Relaxed surfaces of IrTe3 (Pnnm)

Miller indices refer to the conventional cell with roughly a = 5.3 Å, b = 6.4 Å, c = 11.9 Å. A slab's termination, or an adsorbate's site, needn't be the most stable one. Unless it was free, the lattice is the bulk crystal's, which may come from another functional.

A (001) slab (8 Ir and 24 Te atoms), relaxed in r2SCAN+rVV10:
32
Lattice="6.4601 0 0 0 10.7712 0 0 0 26.2014" pbc="T T F"
Te 0.863 6.988 7.437
Te 5.597 9.169 7.437
Te 4.122 1.16 9.091
Te 2.339 4.225 9.091
Te 4.103 6.524 9.08
Te 2.357 9.633 9.08
Ir 0.037 5.493 9.407
Ir 6.423 10.663 9.407
Ir 3.23 2.693 11.085
Ir 3.23 8.078 11.083
Te 0.854 1.564 11.21
Te 5.606 3.822 11.21
Te 0.868 6.942 11.294
Te 5.593 9.214 11.294
Te 4.099 1.152 13.099
Te 2.361 4.233 13.099
Te 4.099 6.538 13.102
Te 2.361 9.619 13.102
Te 0.868 1.557 14.908
Te 5.593 3.829 14.908
Te 0.854 6.949 14.992
Te 5.606 9.208 14.992
Ir 3.23 2.693 15.119
Ir 3.23 8.078 15.116
Ir 0.037 0.108 16.795
Ir 6.423 5.278 16.795
Te 4.103 1.139 17.121
Te 2.357 4.247 17.121
Te 4.122 6.546 17.11
Te 2.339 9.611 17.11
Te 0.863 1.603 18.764
Te 5.597 3.783 18.764

A (001) slab (4 Ir and 12 Te atoms), relaxed in r2SCAN+rVV10 with the first 5 atoms held:
16
Lattice="5.3856 0 0 0 6.4601 0 0 0 24.2783" pbc="T T F"
Ir 2.693 3.23 11.084
Te 3.838 0.831 11.178
Te 1.548 5.629 11.178
Te 1.15 2.358 13.101
Te 4.235 4.102 13.101
Te 3.802 0.807 7.233
Te 1.583 5.653 7.233
Te 1.155 2.393 9.072
Te 4.231 4.068 9.072
Ir 0 0 9.234
Te 3.825 0.882 14.92
Te 1.56 5.579 14.92
Ir 2.693 3.23 15.126
Ir 0 0 16.64
Te 1.124 2.272 17.119
Te 4.262 4.188 17.119

A (103) slab (16 Ir and 48 Te atoms), relaxed in r2SCAN+rVV10:
64
Lattice="6.4601 0 0 0 20.0552 0 0 0 25.3408" pbc="T T F"
Te 4.103 3.513 7.151
Te 5.587 13.54 7.151
Te 5.482 0.079 7.263
Te 4.208 10.107 7.263
Te 5.687 6.851 7.428
Te 4.003 16.879 7.428
Te 2.195 1.509 7.655
Te 1.035 11.537 7.655
Ir 6.257 2.471 8.026
Ir 3.433 12.499 8.026
Ir 0.061 9.228 8.173
Ir 3.169 19.256 8.173
Te 2.457 8.214 8.502
Te 0.773 18.241 8.502
Te 0.862 4.846 8.581
Te 2.368 14.874 8.581
Te 4.13 5.641 10.297
Te 5.56 15.669 10.297
Te 5.591 2.345 10.476
Te 4.1 12.372 10.476
Te 5.679 9.11 10.551
Te 4.012 19.137 10.551
Ir 3.31 8.05 11.038
Ir 6.38 18.078 11.038
Ir 0.028 4.743 11.138
Ir 3.202 14.77 11.138
Te 2.445 3.753 11.664
Te 0.785 13.78 11.664
Te 0.897 0.431 11.75
Te 0.917 7.159 11.798
Te 2.333 10.459 11.75
Te 2.313 17.187 11.798
Te 4.147 1.23 13.543
Te 5.543 11.257 13.543
Te 4.127 7.958 13.591
Te 5.564 17.985 13.591
Te 5.675 4.636 13.677
Te 4.016 14.664 13.677
Ir 3.258 3.647 14.203
Ir 6.432 13.674 14.203
Ir 0.08 0.339 14.303
Ir 3.15 10.366 14.303
Te 0.782 9.307 14.789
Te 2.449 19.335 14.789
Te 2.361 6.045 14.865
Te 0.869 16.072 14.865
Te 0.9 2.748 15.044
Te 2.33 12.775 15.044
Te 5.687 0.176 16.839
Te 4.092 3.543 16.759
Te 4.003 10.203 16.839
Te 5.598 13.571 16.759
Ir 6.399 9.189 17.168
Ir 3.291 19.216 17.168
Ir 3.027 5.918 17.314
Ir 0.203 15.945 17.314
Te 5.425 6.88 17.686
Te 4.265 16.908 17.686
Te 2.457 1.538 17.913
Te 0.773 11.565 17.913
Te 2.252 8.31 18.078
Te 0.978 18.338 18.078
Te 0.873 4.877 18.19
Te 2.357 14.904 18.19

A (102) slab (12 Ir and 36 Te atoms), relaxed in r2SCAN+rVV10:
48
Lattice="6.4601 0 0 0 16.0371 0 0 0 26.5803" pbc="T T F"
Te 5.375 6.767 7.295
Te 4.131 3.11 7.826
Te 2.673 8.133 8.021
Te 0.87 4.754 8.211
Ir 3.314 5.523 8.178
Te 5.595 15.993 8.656
Ir 6.448 2.418 8.898
Te 4.112 12.515 9.08
Te 2.388 1.506 9.422
Te 5.655 9.324 9.757
Ir 6.367 11.798 10.142
Te 0.828 14.308 10.181
Te 4.132 6.007 10.52
Ir 3.277 8.499 10.639
Te 2.377 11.039 10.699
Te 5.633 2.808 11.248
Te 0.865 7.664 11.339
Te 4.078 15.416 11.713
Ir 3.266 1.892 11.934
Te 2.343 4.414 12.141
Te 5.544 12.215 12.515
Ir 6.435 14.702 12.72
Te 0.873 1.172 12.872
Te 4.068 8.924 13.133
Te 2.392 13.866 13.447
Te 5.587 5.582 13.708
Ir 0.025 8.089 13.86
Te 0.916 10.575 14.066
Te 4.117 2.34 14.44
Ir 3.195 4.862 14.647
Te 2.382 7.375 14.868
Te 5.595 15.127 15.241
Te 0.827 3.945 15.332
Te 4.083 11.752 15.882
Ir 3.184 14.292 15.941
Te 2.328 0.747 16.06
Te 5.632 8.483 16.399
Ir 0.093 10.993 16.439
Te 0.805 13.467 16.824
Te 4.072 5.247 17.158
Te 2.348 10.275 17.5
Ir 0.012 4.335 17.683
Te 0.865 6.798 17.924
Ir 3.146 1.231 18.402
Te 5.59 1.999 18.369
Te 3.787 14.658 18.559
Te 2.329 3.644 18.755
Te 1.085 16.024 19.285

A (011) slab (8 Ir and 24 Te atoms), relaxed in r2SCAN+rVV10:
32
Lattice="5.3856 0 0 0 13.5241 0 0 0 25.2943" pbc="T T F"
Te 1.797 0.448 7.298
Te 0.896 7.21 7.298
Te 3.91 1.688 8.625
Te 4.168 8.45 8.625
Te 1.269 4.091 8.969
Te 1.424 10.853 8.969
Ir 2.615 6.36 9.063
Ir 0.078 13.122 9.063
Te 4.3 4.931 10.518
Te 3.778 11.693 10.518
Ir 2.74 2.772 10.77
Ir 5.339 9.534 10.77
Te 1.208 0.661 11.076
Te 1.485 7.423 11.076
Te 4.296 1.501 12.522
Te 3.782 8.263 12.522
Te 1.604 4.08 12.772
Te 1.089 10.842 12.772
Te 3.901 4.92 14.218
Te 4.177 11.682 14.218
Ir 0.047 2.81 14.524
Ir 2.646 9.572 14.524
Te 1.607 0.65 14.776
Te 1.086 7.412 14.776
Ir 2.771 5.983 16.232
Ir 5.308 12.745 16.232
Te 3.962 1.49 16.326
Te 4.117 8.252 16.326
Te 1.217 3.893 16.669
Te 1.475 10.655 16.669
Te 4.49 5.133 17.997
Te 3.589 11.896 17.997
